Relaxed surfaces of BaPd3Cu2 (P6/mmm)

Miller indices refer to the conventional cell with roughly a = 5.6 Å, c = 4.1 Å. A slab's termination, or an adsorbate's site, needn't be the most stable one. Unless it was free, the lattice is the bulk crystal's, which may come from another functional.

A (10-10) slab with BaPd beyond the crystal's formula (Ba3Cu4Pd7), relaxed in r2SCAN+rVV10:
14
Lattice="4.0291 0 0 0 5.5393 0 0 0 25.3943" pbc="T T F"
Pd 2.015 2.77 7.946
Ba 0 0 7.953
Cu 0 2.77 9.501
Pd 2.015 1.372 10.282
Pd 2.015 4.168 10.282
Cu 0 0 11.102
Pd 2.015 0 12.697
Ba 0 2.77 12.697
Cu 0 0 14.293
Pd 2.015 1.372 15.112
Pd 2.015 4.168 15.112
Cu 0 2.77 15.893
Ba 0 0 17.441
Pd 2.015 2.77 17.448

A (10-10) slab with Ba2 beyond the crystal's formula (Ba6Cu8Pd12), relaxed in r2SCAN+rVV10:
26
Lattice="5.5393 0 0 0 8.0581 0 0 0 25.3943" pbc="T T F"
Ba 0 4.071 8.045
Pd 2.77 6.044 7.972
Ba 0 8.016 8.045
Cu 2.77 0.023 9.534
Cu 2.77 4.006 9.534
Pd 1.382 2.015 10.227
Pd 4.157 2.015 10.227
Pd 1.374 6.044 10.297
Pd 4.165 6.044 10.297
Cu 0 0.007 11.112
Cu 0 4.022 11.112
Ba 2.77 0 12.697
Pd 0 2.015 12.68
Ba 2.77 4.029 12.697
Pd 0 6.044 12.714
Cu 0 4.036 14.282
Cu 0 8.051 14.282
Pd 1.374 2.015 15.098
Pd 4.165 2.015 15.098
Pd 1.382 6.044 15.168
Pd 4.157 6.044 15.168
Cu 2.77 4.052 15.861
Cu 2.77 8.035 15.861
Ba 0 0.042 17.349
Ba 0 3.987 17.349
Pd 2.77 2.015 17.423

A (10-10) slab with Ba2Cu2 beyond the crystal's formula (Ba6Cu10Pd12), relaxed in r2SCAN+rVV10:
28
Lattice="4.0291 0 0 0 11.0786 0 0 0 25.3943" pbc="T T F"
Ba 0 0.096 7.941
Ba 0 5.443 7.941
Pd 2.015 2.77 7.965
Cu 2.015 8.309 8.129
Cu 0 2.77 9.539
Cu 0 8.309 9.486
Pd 2.015 6.904 10.235
Pd 2.015 9.714 10.235
Pd 2.015 1.372 10.303
Pd 2.015 4.168 10.303
Cu 0 5.561 11.088
Cu 0 11.057 11.088
Ba 0 2.77 12.697
Pd 2.015 5.561 12.697
Ba 0 8.309 12.697
Pd 2.015 11.057 12.697
Cu 0 5.561 14.307
Cu 0 11.057 14.307
Pd 2.015 1.372 15.092
Pd 2.015 4.168 15.092
Pd 2.015 6.904 15.159
Pd 2.015 9.714 15.159
Cu 0 2.77 15.856
Cu 0 8.309 15.908
Cu 2.015 8.309 17.265
Pd 2.015 2.77 17.43
Ba 0 0.096 17.453
Ba 0 5.443 17.453
